Relaxed structures from a DFT study of the reaction O-H* + Sn(iPr)(NMe2)3 → O-Sn(iPr)(NMe2)2* + HNMe2 (first ligand exchange) on hydroxylated wurtzite ZnO(0001), with 5.6 bridging OH per nm²

They can include metastable forms and reference structures, such as a clean host or a free molecule. Learned potentials proposed many of the starting structures, and made any amorphous part.

A slab (C9H37N3O54SnZn48), relaxed in r2SCAN+rVV10 with the first 54 atoms held:
152
Lattice="11.174 0 0 -5.587 9.677 0 0 0 30" pbc="T T F"
H 0.863 1.576 6
H 6.45 1.576 6
H 0.863 4.802 6
H 6.45 4.801 6
H 0.863 8.027 6
H 6.45 8.027 6
O 0.86 1.577 6.964
O 6.447 1.577 6.964
O 3.672 3.197 6.997
O 9.259 3.197 6.997
O 0.86 4.803 6.964
O 6.447 4.803 6.964
O -1.915 6.423 6.997
O 3.672 6.423 6.997
O 0.86 8.028 6.964
O 6.447 8.029 6.964
O -1.915 9.648 6.997
O 3.672 9.649 6.997
Zn 4.475 1.585 7.592
Zn 10.062 1.585 7.592
Zn 1.898 3.19 7.625
Zn 7.486 3.19 7.625
Zn -1.112 4.81 7.592
Zn 4.475 4.81 7.592
Zn -3.689 6.416 7.625
Zn 1.899 6.416 7.625
Zn -1.112 8.036 7.592
Zn 4.475 8.036 7.592
Zn -3.689 9.642 7.625
Zn 1.898 9.642 7.625
O 4.606 1.587 9.586
O 10.193 1.587 9.586
O 1.751 3.179 9.559
O 7.339 3.179 9.559
O -0.981 4.812 9.586
O 4.606 4.812 9.586
O 1.752 6.405 9.559
O 7.339 6.405 9.559
O -0.981 8.038 9.586
O 4.606 8.038 9.586
O -3.836 9.63 9.559
O 1.751 9.63 9.559
Zn 3.638 3.2 10.166
Zn 9.225 3.2 10.166
Zn -1.949 6.425 10.166
Zn 3.638 6.425 10.166
Zn -1.949 9.651 10.166
Zn 3.638 9.651 10.166
Zn 0.864 1.565 10.272
Zn 6.451 1.565 10.272
Zn 0.864 4.791 10.272
Zn 6.451 4.79 10.272
Zn 0.864 8.016 10.272
Zn 6.451 8.016 10.272
O 3.603 3.159 12.138
O 9.203 3.222 12.124
O 3.568 6.41 12.139
O -1.996 6.457 12.125
O -1.967 9.612 12.126
O 3.588 9.669 12.139
O 0.87 1.566 12.228
O 6.476 1.6 12.238
O 0.902 4.782 12.242
O 6.452 4.815 12.215
O 0.906 8.024 12.238
O 6.419 7.998 12.203
Zn 4.562 1.546 12.718
Zn 10.133 1.603 12.717
Zn -1.026 4.85 12.687
Zn 4.545 4.799 12.694
Zn 4.523 8.032 12.71
Zn -0.995 8.021 12.774
Zn -3.802 9.591 12.842
Zn 1.8 3.158 12.928
Zn 7.395 3.233 12.901
Zn 7.368 6.422 12.932
Zn 1.779 9.65 12.947
Zn 1.771 6.407 12.978
O 4.484 4.755 14.621
O -1.019 4.94 14.602
O 4.428 8.05 14.641
O 4.563 1.467 14.663
O 10.119 1.672 14.666
O -0.914 8.027 14.708
O -3.824 9.523 14.791
O 7.449 3.32 14.891
O 7.349 6.44 14.894
O 7.366 0.07 14.952
O 1.818 3.063 14.973
O 1.75 6.348 15.014
Zn 9.296 0.031 15.344
Zn 3.682 6.386 15.348
Zn 0.759 1.417 15.38
Zn 6.374 1.74 15.383
Zn 3.752 3.109 15.35
Zn -1.83 3.33 15.361
Zn 0.736 4.689 15.437
Zn -1.941 6.493 15.408
Zn -1.939 9.567 15.353
Zn 6.258 4.855 15.555
Zn 6.227 7.998 15.558
Zn 0.788 8.058 15.654
O 5.373 3.116 16.646
O 5.27 6.396 16.641
O 10.96 0.036 16.657
O -0.477 3.764 16.825
O -1.324 6.467 17.256
O -1.928 9.282 17.262
H 8.027 0.124 17.467
H -0.217 3.169 17.534
H -1.073 5.558 17.489
H -2.822 8.98 17.545
H 10.966 0.003 17.62
H 5.284 2.968 17.595
H 5.259 6.387 17.603
H 2.898 7.429 17.618
N 0.948 8.29 17.646
H 6.355 0.715 17.696
H 1.562 6.285 17.894
C 1.479 9.61 17.98
C 1.918 7.296 18.11
H 7.639 5.925 18.352
H 3.762 1.391 18.701
Sn -1.097 8.009 18.808
N -3.267 7.888 19.042
H 7.251 0.042 19.053
H 0.262 4.905 19.127
H 6.205 6.664 19.117
C 7.306 6.581 19.16
H 2.103 7.371 19.19
H 5.27 2.067 19.379
C 4.397 1.403 19.587
H -1.426 4.786 19.627
H -4.961 8.874 19.815
H 2.149 0.109 19.932
N 4.816 0.08 19.941
C -0.43 5.11 19.946
C -3.874 8.79 20.003
H 7.506 6.072 20.119
H 3.849 1.9 20.408
C -0.42 6.574 20.366
H 0.613 6.85 20.599
H -0.141 4.468 20.788
H 6.543 0.834 20.908
C 5.703 0.13 21.072
H -3.768 8.46 21.051
H 0.553 8.834 21.294
H -2.277 6.394 21.481
C -1.264 6.773 21.624
H -1.349 7.819 21.919
H 5.194 0.479 21.988
H -0.833 6.22 22.467

A slab (C9H37N3O54SnZn48), relaxed in r2SCAN+rVV10 with the first 54 atoms held:
152
Lattice="11.174 0 0 -5.587 9.677 0 0 0 30" pbc="T T F"
H 0.863 1.576 6
H 6.45 1.576 6
H 0.863 4.802 6
H 6.45 4.801 6
H 0.863 8.027 6
H 6.45 8.027 6
O 0.86 1.577 6.964
O 6.447 1.577 6.964
O 3.672 3.197 6.997
O 9.259 3.197 6.997
O 0.86 4.803 6.964
O 6.447 4.803 6.964
O -1.915 6.423 6.997
O 3.672 6.423 6.997
O 0.86 8.028 6.964
O 6.447 8.029 6.964
O -1.915 9.648 6.997
O 3.672 9.649 6.997
Zn 4.475 1.585 7.592
Zn 10.062 1.585 7.592
Zn 1.898 3.19 7.625
Zn 7.486 3.19 7.625
Zn -1.112 4.81 7.592
Zn 4.475 4.81 7.592
Zn -3.689 6.416 7.625
Zn 1.899 6.416 7.625
Zn -1.112 8.036 7.592
Zn 4.475 8.036 7.592
Zn -3.689 9.642 7.625
Zn 1.898 9.642 7.625
O 4.606 1.587 9.586
O 10.193 1.587 9.586
O 1.751 3.179 9.559
O 7.339 3.179 9.559
O -0.981 4.812 9.586
O 4.606 4.812 9.586
O 1.752 6.405 9.559
O 7.339 6.405 9.559
O -0.981 8.038 9.586
O 4.606 8.038 9.586
O -3.836 9.63 9.559
O 1.751 9.63 9.559
Zn 3.638 3.2 10.166
Zn 9.225 3.2 10.166
Zn -1.949 6.425 10.166
Zn 3.638 6.425 10.166
Zn -1.949 9.651 10.166
Zn 3.638 9.651 10.166
Zn 0.864 1.565 10.272
Zn 6.451 1.565 10.272
Zn 0.864 4.791 10.272
Zn 6.451 4.79 10.272
Zn 0.864 8.016 10.272
Zn 6.451 8.016 10.272
O 3.621 3.155 12.139
O 9.194 3.213 12.121
O -1.993 6.444 12.134
O 3.57 6.406 12.134
O -1.992 9.618 12.138
O 3.58 9.654 12.126
O 0.874 1.574 12.213
O 6.462 1.597 12.245
O 0.902 4.79 12.239
O 6.461 4.827 12.217
O 0.898 8.026 12.235
O 6.439 8.014 12.212
Zn 4.552 1.534 12.747
Zn 10.14 1.585 12.685
Zn -1.022 4.834 12.682
Zn 4.553 4.8 12.692
Zn 4.535 8.028 12.69
Zn -1.006 8.029 12.761
Zn 1.809 3.158 12.914
Zn 7.385 3.232 12.894
Zn 7.37 6.431 12.949
Zn -3.824 9.622 12.905
Zn 1.78 9.648 12.942
Zn 1.775 6.415 12.968
O 10.098 1.612 14.612
O 4.514 4.774 14.619
O -1.012 4.864 14.61
O 4.445 8.033 14.613
O 4.553 1.445 14.71
O -0.936 8.023 14.694
O 7.362 0.056 14.945
O 1.858 3.102 14.918
O 7.434 3.316 14.892
O 7.368 6.453 14.928
O -3.881 9.612 14.86
O 1.756 6.369 15.012
Zn 3.763 3.13 15.336
Zn -1.841 3.25 15.297
Zn 3.687 6.393 15.336
Zn 3.7 9.673 15.33
Zn 6.375 1.734 15.376
Zn 0.762 4.694 15.407
Zn -1.913 6.457 15.377
Zn -1.987 9.55 15.371
Zn 0.68 1.538 15.534
Zn 6.262 4.872 15.586
Zn 0.772 8.048 15.643
Zn 6.215 8.032 15.566
O 5.37 3.167 16.654
O -0.251 3.279 16.669
O 5.242 6.436 16.662
O 5.279 9.671 16.69
O -0.873 6.276 17.058
O -2.024 8.949 17.227
H 7.53 0.57 17.406
H -0.871 5.36 17.359
H -2.875 8.499 17.407
H 5.75 0.723 17.581
H 5.279 3.069 17.608
H -0.252 3.184 17.627
H 5.186 6.481 17.621
H 2.97 8.04 17.604
N 0.873 8.422 17.632
H 5.204 9.639 17.648
C 6.634 0.169 17.911
H -2.919 5.201 17.917
H 1.943 6.636 17.969
C 2.054 7.712 18.128
H 6.655 5.523 18.58
C 7.731 5.693 18.744
Sn -1.049 7.724 18.729
H 0.779 4.881 18.823
N -3.142 7.105 18.788
H 3.121 0.863 18.862
H 6.753 0.369 18.981
H 2.225 7.887 19.199
H 4.532 1.767 19.443
H -0.846 4.423 19.372
H 6.118 7.657 19.484
C 3.808 0.962 19.703
C 0.094 4.9 19.675
H 7.977 5.143 19.67
C -3.991 7.751 19.77
H -3.756 8.814 19.847
N -1.125 9.396 19.999
C -0.156 6.31 20.199
H 0.527 4.265 20.457
H 0.812 6.736 20.48
H 3.246 1.34 20.575
H -3.904 7.325 20.784
H 6.076 0.728 20.942
C -0.214 9.563 21.102
H -1.998 5.772 21.22
H 0.388 8.67 21.272
C -1.046 6.26 21.439
H -1.277 7.25 21.831
H 4.845 0.111 22.045
H -0.567 5.683 22.239

A slab (C9H37N3O54SnZn48), relaxed in r2SCAN+rVV10 with the first 54 atoms held:
152
Lattice="11.174 0 0 -5.587 9.677 0 0 0 30" pbc="T T F"
H 0.863 1.576 6
H 6.45 1.576 6
H 0.863 4.802 6
H 6.45 4.801 6
H 0.863 8.027 6
H 6.45 8.027 6
O 0.86 1.577 6.964
O 6.447 1.577 6.964
O 3.672 3.197 6.997
O 9.259 3.197 6.997
O 0.86 4.803 6.964
O 6.447 4.803 6.964
O -1.915 6.423 6.997
O 3.672 6.423 6.997
O 0.86 8.028 6.964
O 6.447 8.029 6.964
O -1.915 9.648 6.997
O 3.672 9.649 6.997
Zn 4.475 1.585 7.592
Zn 10.062 1.585 7.592
Zn 1.898 3.19 7.625
Zn 7.486 3.19 7.625
Zn -1.112 4.81 7.592
Zn 4.475 4.81 7.592
Zn -3.689 6.416 7.625
Zn 1.899 6.416 7.625
Zn -1.112 8.036 7.592
Zn 4.475 8.036 7.592
Zn -3.689 9.642 7.625
Zn 1.898 9.642 7.625
O 4.606 1.587 9.586
O 10.193 1.587 9.586
O 1.751 3.179 9.559
O 7.339 3.179 9.559
O -0.981 4.812 9.586
O 4.606 4.812 9.586
O 1.752 6.405 9.559
O 7.339 6.405 9.559
O -0.981 8.038 9.586
O 4.606 8.038 9.586
O -3.836 9.63 9.559
O 1.751 9.63 9.559
Zn 3.638 3.2 10.166
Zn 9.225 3.2 10.166
Zn -1.949 6.425 10.166
Zn 3.638 6.425 10.166
Zn -1.949 9.651 10.166
Zn 3.638 9.651 10.166
Zn 0.864 1.565 10.272
Zn 6.451 1.565 10.272
Zn 0.864 4.791 10.272
Zn 6.451 4.79 10.272
Zn 0.864 8.016 10.272
Zn 6.451 8.016 10.272
O 3.619 3.157 12.136
O 9.197 3.214 12.122
O -1.993 6.443 12.133
O 3.57 6.406 12.135
O -1.992 9.618 12.138
O 3.581 9.652 12.128
O 0.874 1.573 12.213
O 6.468 1.596 12.243
O 0.903 4.789 12.239
O 6.459 4.824 12.216
O 0.899 8.025 12.236
O 6.437 8.014 12.211
Zn 4.556 1.538 12.735
Zn 10.14 1.584 12.688
Zn -1.021 4.835 12.685
Zn 4.551 4.801 12.693
Zn 4.535 8.027 12.697
Zn -1.006 8.027 12.758
Zn 1.808 3.157 12.915
Zn 7.388 3.233 12.893
Zn 7.368 6.431 12.944
Zn -3.825 9.62 12.905
Zn 1.781 9.646 12.946
Zn 1.775 6.414 12.972
O 10.099 1.611 14.616
O 4.51 4.77 14.62
O -1.011 4.869 14.613
O 4.448 8.029 14.621
O 4.566 1.456 14.693
O -0.937 8.021 14.691
O 1.858 3.097 14.919
O 7.439 3.316 14.892
O 7.364 6.451 14.919
O -3.877 9.607 14.861
O 7.361 0.053 14.952
O 1.754 6.368 15.016
Zn 3.763 3.125 15.337
Zn -1.835 3.253 15.3
Zn 3.687 6.389 15.341
Zn -1.976 9.562 15.347
Zn 3.702 9.67 15.334
Zn 6.381 1.733 15.374
Zn 0.763 4.69 15.41
Zn -1.922 6.459 15.374
Zn 0.682 1.531 15.537
Zn 6.262 4.869 15.579
Zn 6.222 8.026 15.582
Zn 0.764 8.051 15.648
O 5.376 3.154 16.656
O -0.249 3.287 16.67
O 5.254 6.421 16.662
O 5.283 9.67 16.692
O -0.924 6.309 17.074
O -1.962 9.06 17.225
H -0.911 5.399 17.389
H -2.831 8.652 17.414
H 7.76 0.405 17.507
H 2.929 7.805 17.533
H 6.011 0.768 17.572
H 5.293 3.073 17.612
H -0.257 3.208 17.629
H 5.219 6.454 17.622
N 0.887 8.393 17.646
H 5.206 9.645 17.65
C 6.796 0.109 17.954
H 1.79 6.512 17.978
H 8.124 5.273 18.086
C 2.013 7.575 18.106
H 4.16 1.202 18.531
Sn -1.054 7.781 18.729
H 6.575 5.69 18.822
N -3.187 7.261 18.759
C 7.662 5.859 18.888
H 6.854 0.28 19.036
H 0.624 4.763 19.024
H 2.248 7.76 19.159
H -1.115 4.473 19.254
H 6.126 7.921 19.504
C 4.169 1.107 19.617
C -0.207 4.848 19.734
C -3.967 8.023 19.714
H -3.709 9.083 19.661
H 7.968 5.414 19.854
H 3.168 1.419 19.972
H 4.883 1.842 20.035
N -1.096 9.439 20.019
C -0.365 6.278 20.238
H 0.018 4.167 20.564
H 1.77 6.331 20.628
H -3.827 7.703 20.763
H -1.257 6.294 20.879
C 0.841 6.654 21.101
H 0.921 7.726 21.29
C -1.305 9.288 21.438
H -2.317 9.61 21.744
H -1.189 8.254 21.76
H 4.992 0.218 22.026
H 0.794 6.148 22.072

A slab (C9H37N3O54SnZn48), relaxed in r2SCAN+rVV10 with the first 54 atoms held:
152
Lattice="11.174 0 0 -5.587 9.677 0 0 0 30" pbc="T T F"
H 0.863 1.576 6
H 6.45 1.576 6
H 0.863 4.802 6
H 6.45 4.802 6
H 0.863 8.027 6
H 6.45 8.027 6
O 0.86 1.577 6.964
O 6.447 1.577 6.964
O 3.672 3.197 6.997
O 9.259 3.197 6.997
O 0.86 4.803 6.964
O 6.447 4.803 6.964
O -1.915 6.423 6.997
O 3.672 6.423 6.997
O 0.86 8.028 6.964
O 6.447 8.029 6.964
O -1.915 9.648 6.997
O 3.672 9.648 6.997
Zn 4.475 1.585 7.592
Zn 10.062 1.585 7.592
Zn 1.898 3.19 7.626
Zn 7.486 3.19 7.626
Zn -1.112 4.81 7.592
Zn 4.475 4.81 7.592
Zn -3.688 6.416 7.626
Zn 1.898 6.416 7.626
Zn -1.112 8.036 7.592
Zn 4.475 8.036 7.592
Zn -3.688 9.642 7.626
Zn 1.898 9.642 7.626
O 4.606 1.587 9.586
O 10.193 1.587 9.586
O 1.752 3.179 9.559
O 7.339 3.179 9.559
O -0.981 4.812 9.586
O 4.606 4.812 9.586
O 1.752 6.405 9.559
O 7.339 6.405 9.559
O -0.981 8.038 9.586
O 4.606 8.038 9.586
O -3.836 9.63 9.559
O 1.752 9.63 9.559
Zn 3.638 3.2 10.166
Zn 9.225 3.2 10.166
Zn -1.949 6.425 10.166
Zn 3.638 6.425 10.166
Zn -1.949 9.651 10.166
Zn 3.638 9.651 10.166
Zn 0.864 1.565 10.272
Zn 6.451 1.565 10.272
Zn 0.864 4.791 10.272
Zn 6.451 4.79 10.272
Zn 0.864 8.016 10.272
Zn 6.451 8.016 10.272
O 3.604 3.183 12.128
O 9.174 3.196 12.126
O -2.017 6.416 12.113
O 3.569 6.419 12.142
O -1.997 9.639 12.126
O 3.602 9.654 12.126
O 0.891 1.554 12.225
O 6.477 1.595 12.225
O 0.898 4.794 12.241
O 6.452 4.791 12.225
O 0.896 8.035 12.239
O 6.454 8.036 12.225
Zn 4.566 1.566 12.699
Zn 10.153 1.592 12.693
Zn -1.035 4.814 12.67
Zn 4.546 4.808 12.708
Zn -1.035 8.019 12.67
Zn 4.548 8.032 12.703
Zn 1.801 3.155 12.918
Zn 7.344 6.413 12.922
Zn 1.799 9.671 12.923
Zn 7.376 3.202 12.967
Zn 1.77 6.417 12.969
Zn -3.794 9.624 12.97
O 4.561 1.532 14.626
O 10.151 1.624 14.619
O 4.481 4.805 14.641
O -1.033 4.851 14.589
O -1.037 7.964 14.589
O 4.484 8.039 14.634
O 7.421 0.051 14.927
O 1.835 3.107 14.929
O 7.306 6.415 14.897
O 7.41 3.231 14.966
O 1.721 6.419 15.039
O -3.758 9.601 14.966
Zn 9.324 0.016 15.331
Zn 3.743 3.145 15.33
Zn -1.849 3.234 15.343
Zn -1.972 6.428 15.299
Zn 0.732 4.686 15.412
Zn 3.685 6.425 15.362
Zn -1.836 9.586 15.358
Zn 0.715 8.151 15.45
Zn 0.706 1.541 15.579
Zn 6.29 1.609 15.586
Zn 6.248 4.815 15.576
Zn 6.249 8.024 15.575
O 10.891 0.017 16.695
O 5.314 3.151 16.696
O -0.291 3.343 16.704
O 5.295 6.432 16.707
O -0.271 9.467 16.688
H -1.087 5.229 17.109
O -1.203 6.191 17.105
H 1.329 6.776 17.355
H -0.595 9.08 17.544
H 10.777 0.071 17.649
H 5.201 3.099 17.649
H -0.473 3.563 17.651
H 5.205 6.453 17.664
H -3.042 7.505 17.726
H -3.1 9.276 17.891
H 3.242 5.342 17.963
H 1.726 4.458 18.181
H 8.16 4.884 18.285
C 1.544 6.628 18.42
H 3.312 7.883 18.386
C -2.886 8.332 18.423
C 2.308 5.311 18.545
H 1.821 8.768 18.722
H 8.346 3.226 18.887
C 2.347 7.828 18.911
N -1.526 8.326 18.928
C 8.567 4.283 19.104
N -1.167 4.487 19.22
Sn -0.491 6.519 19.196
H -3.641 8.251 19.224
H 4.128 0.692 19.392
H 2.587 5.096 19.581
C -1.339 9.396 19.894
H 8.016 4.542 20.024
H 2.558 7.775 19.982
H -0.847 2.661 20.212
H -0.342 9.349 20.332
C -0.652 3.734 20.354
H 0.428 3.866 20.444
H -2.065 9.366 20.721
N -0.266 6.805 21.249
H -1.105 4.024 21.314
H 1.739 6.206 21.37
H -2.314 7.201 21.455
C 0.86 6.324 22.007
C -1.455 6.894 22.059
H 0.675 5.351 22.497
H -1.72 5.938 22.546
H 1.132 7.031 22.808
H -1.342 7.637 22.865

A slab (C7H30N2O54SnZn48), relaxed in r2SCAN+rVV10 with the first 54 atoms held:
142
Lattice="11.174 0 0 -5.587 9.677 0 0 0 30" pbc="T T F"
H 0.863 1.576 6
H 6.45 1.576 6
H 0.863 4.802 6
H 6.45 4.801 6
H 0.863 8.027 6
H 6.45 8.027 6
O 0.86 1.577 6.964
O 6.447 1.577 6.964
O 3.672 3.197 6.997
O 9.259 3.197 6.997
O 0.86 4.803 6.964
O 6.447 4.803 6.964
O -1.915 6.423 6.997
O 3.672 6.423 6.997
O 0.86 8.028 6.964
O 6.447 8.029 6.964
O -1.915 9.648 6.997
O 3.672 9.649 6.997
Zn 4.475 1.585 7.592
Zn 10.062 1.585 7.592
Zn 1.898 3.19 7.625
Zn 7.486 3.19 7.625
Zn -1.112 4.81 7.592
Zn 4.475 4.81 7.592
Zn -3.689 6.416 7.625
Zn 1.899 6.416 7.625
Zn -1.112 8.036 7.592
Zn 4.475 8.036 7.592
Zn -3.689 9.642 7.625
Zn 1.898 9.642 7.625
O 4.606 1.587 9.586
O 10.193 1.587 9.586
O 1.751 3.179 9.559
O 7.339 3.179 9.559
O -0.981 4.812 9.586
O 4.606 4.812 9.586
O 1.752 6.405 9.559
O 7.339 6.405 9.559
O -0.981 8.038 9.586
O 4.606 8.038 9.586
O -3.836 9.63 9.559
O 1.751 9.63 9.559
Zn 3.638 3.2 10.166
Zn 9.225 3.2 10.166
Zn -1.949 6.425 10.166
Zn 3.638 6.425 10.166
Zn -1.949 9.651 10.166
Zn 3.638 9.651 10.166
Zn 0.864 1.565 10.272
Zn 6.451 1.565 10.272
Zn 0.864 4.791 10.272
Zn 6.451 4.79 10.272
Zn 0.864 8.016 10.272
Zn 6.451 8.016 10.272
O 3.598 3.189 12.118
O 9.187 3.225 12.146
O -2.025 6.404 12.116
O 3.57 6.409 12.144
O -1.999 9.628 12.118
O 3.624 9.661 12.124
O 0.894 1.555 12.223
O 6.478 1.605 12.218
O 6.45 4.79 12.226
O 0.908 8.031 12.234
O 6.456 8.024 12.223
O 0.869 4.794 12.263
Zn -1.033 8.007 12.64
Zn 4.56 1.569 12.669
Zn 10.158 1.61 12.693
Zn 4.55 4.797 12.722
Zn 4.551 8.023 12.699
Zn -1.05 4.841 12.764
Zn 7.397 0.002 12.885
Zn 1.805 3.156 12.915
Zn 7.345 6.406 12.943
Zn 7.377 3.208 12.972
Zn 1.775 6.409 12.965
Zn -3.799 9.617 12.955
O -1.005 7.933 14.55
O 4.525 1.513 14.58
O 10.163 1.66 14.623
O 4.481 8.019 14.629
O 4.475 4.765 14.652
O -1.064 4.937 14.722
O 7.452 0.063 14.873
O 1.839 3.109 14.917
O 7.284 6.396 14.911
O -3.768 9.581 14.948
O 7.409 3.228 14.972
O 1.728 6.41 15.052
Zn 9.34 0.022 15.295
Zn -1.838 9.546 15.289
Zn 3.743 3.105 15.375
Zn -1.856 3.256 15.358
Zn 0.75 4.679 15.409
Zn 3.695 6.398 15.36
Zn -2.002 6.514 15.431
Zn 0.758 8.165 15.355
Zn 0.725 1.529 15.567
Zn 6.257 1.59 15.554
Zn 6.232 4.782 15.593
Zn 6.244 8.003 15.571
O -0.22 9.489 16.584
O 5.284 3.068 16.718
O -0.235 3.315 16.702
O 5.262 6.384 16.725
O 5.277 9.67 16.67
O -1.855 7.272 17.266
H 2.084 1.161 17.455
H 10.754 0.029 17.624
H 5.27 2.661 17.611
H -0.315 3.427 17.653
H 5.122 6.328 17.674
H 0.743 6.405 17.672
H 7.378 0.887 17.787
H -2.575 6.927 17.803
H 1.989 7.625 17.985
H -4.168 8.419 18.28
Sn -0.772 9.089 18.442
C 2.482 1.27 18.488
H 3.287 2.007 18.453
C 1.318 6.902 18.462
C 7.162 1.271 18.791
H 7.559 2.297 18.847
H 1.944 6.136 18.939
N 2.95 0.029 19.059
N 5.733 1.248 19.05
H 1.661 1.687 19.09
C -3.703 8.746 19.228
H 7.751 0.667 19.509
H -1.092 5.964 19.451
C 0.377 7.552 19.472
H -3.344 7.857 19.753
H -4.504 9.182 19.843
C -0.483 6.512 20.175
H 0.963 8.106 20.213
C 5.476 1.68 20.413
H 4.408 1.632 20.63
H 5.813 2.716 20.563
H 0.146 5.78 20.697
H -1.152 6.955 20.917
H 6 1.067 21.17

A slab (C7H30N2O54SnZn48), relaxed in r2SCAN+rVV10 with the first 54 atoms held:
142
Lattice="11.174 0 0 -5.587 9.677 0 0 0 30" pbc="T T F"
H 0.863 1.576 6
H 6.45 1.576 6
H 0.863 4.802 6
H 6.45 4.801 6
H 0.863 8.027 6
H 6.45 8.027 6
O 0.86 1.577 6.964
O 6.447 1.577 6.964
O 3.672 3.197 6.997
O 9.259 3.197 6.997
O 0.86 4.803 6.964
O 6.447 4.803 6.964
O -1.915 6.423 6.997
O 3.672 6.423 6.997
O 0.86 8.028 6.964
O 6.447 8.029 6.964
O -1.915 9.648 6.997
O 3.672 9.649 6.997
Zn 4.475 1.585 7.592
Zn 10.062 1.585 7.592
Zn 1.898 3.19 7.625
Zn 7.486 3.19 7.625
Zn -1.112 4.81 7.592
Zn 4.475 4.81 7.592
Zn -3.689 6.416 7.625
Zn 1.899 6.416 7.625
Zn -1.112 8.036 7.592
Zn 4.475 8.036 7.592
Zn -3.689 9.642 7.625
Zn 1.898 9.642 7.625
O 4.606 1.587 9.586
O 10.193 1.587 9.586
O 1.751 3.179 9.559
O 7.339 3.179 9.559
O -0.981 4.812 9.586
O 4.606 4.812 9.586
O 1.752 6.405 9.559
O 7.339 6.405 9.559
O -0.981 8.038 9.586
O 4.606 8.038 9.586
O -3.836 9.63 9.559
O 1.751 9.63 9.559
Zn 3.638 3.2 10.166
Zn 9.225 3.2 10.166
Zn -1.949 6.425 10.166
Zn 3.638 6.425 10.166
Zn -1.949 9.651 10.166
Zn 3.638 9.651 10.166
Zn 0.864 1.565 10.272
Zn 6.451 1.565 10.272
Zn 0.864 4.791 10.272
Zn 6.451 4.79 10.272
Zn 0.864 8.016 10.272
Zn 6.451 8.016 10.272
O 3.599 3.19 12.116
O 9.186 3.222 12.146
O -2.024 6.404 12.116
O 3.569 6.409 12.144
O -2 9.628 12.118
O 3.623 9.658 12.123
O 0.894 1.554 12.223
O 6.48 1.605 12.217
O 6.452 4.794 12.227
O 0.905 8.031 12.235
O 6.458 8.024 12.223
O 0.869 4.794 12.262
Zn -1.035 8.007 12.644
Zn 4.56 1.569 12.664
Zn 10.158 1.606 12.692
Zn 4.551 4.799 12.719
Zn 4.553 8.022 12.699
Zn -1.051 4.839 12.763
Zn 7.397 0.002 12.884
Zn 1.804 3.156 12.912
Zn 7.349 6.409 12.949
Zn 7.376 3.209 12.972
Zn 1.773 6.409 12.964
Zn -3.799 9.617 12.959
O 4.53 1.516 14.575
O 10.16 1.65 14.623
O 4.477 4.768 14.648
O -1.013 7.937 14.555
O 4.485 8.014 14.628
O -1.062 4.925 14.718
O 7.453 0.062 14.871
O 1.839 3.11 14.912
O 7.296 6.403 14.918
O 7.406 3.231 14.975
O -3.767 9.585 14.954
O 1.725 6.41 15.055
Zn 9.34 0.012 15.298
Zn -1.834 9.556 15.285
Zn 3.742 3.108 15.369
Zn -1.857 3.247 15.351
Zn 0.749 4.677 15.407
Zn 3.692 6.397 15.362
Zn -1.99 6.507 15.447
Zn 0.753 8.166 15.357
Zn 0.721 1.531 15.571
Zn 6.26 1.592 15.552
Zn 6.234 4.791 15.587
Zn 6.245 8.004 15.58
O -0.211 9.495 16.585
O 5.268 3.068 16.715
O -0.227 3.294 16.696
O 5.258 6.38 16.722
O 5.278 9.657 16.675
O -1.689 7.166 17.288
H 2.115 1.041 17.431
H 10.763 0.002 17.63
H 5.236 2.647 17.599
H -0.306 3.39 17.649
H 1.156 6.654 17.63
H 5.125 6.33 17.672
H 7.413 0.925 17.792
H -2.229 6.67 17.911
H -4.042 8.282 18.244
H 2.24 7.878 18.31
H 3.265 1.945 18.443
C 2.492 1.174 18.469
Sn -0.698 9.079 18.455
H 7.428 2.49 18.622
C 1.551 7.063 18.564
C 7.164 1.425 18.737
N 5.758 1.258 19.047
H 2.149 6.277 19.043
H 1.645 1.556 19.057
N -2.584 9.633 19.053
C -3.61 8.627 19.201
H 7.838 1.017 19.513
C 0.432 7.535 19.489
H -0.271 6.71 19.64
H -3.22 7.75 19.725
H -4.436 9.024 19.809
C 5.457 1.811 20.353
H 5.621 2.9 20.365
H 4.412 1.624 20.61
H 1.632 8.878 20.704
C 0.959 8.027 20.829
H 6.083 1.39 21.16
H 1.526 7.236 21.335
H 0.156 8.341 21.499
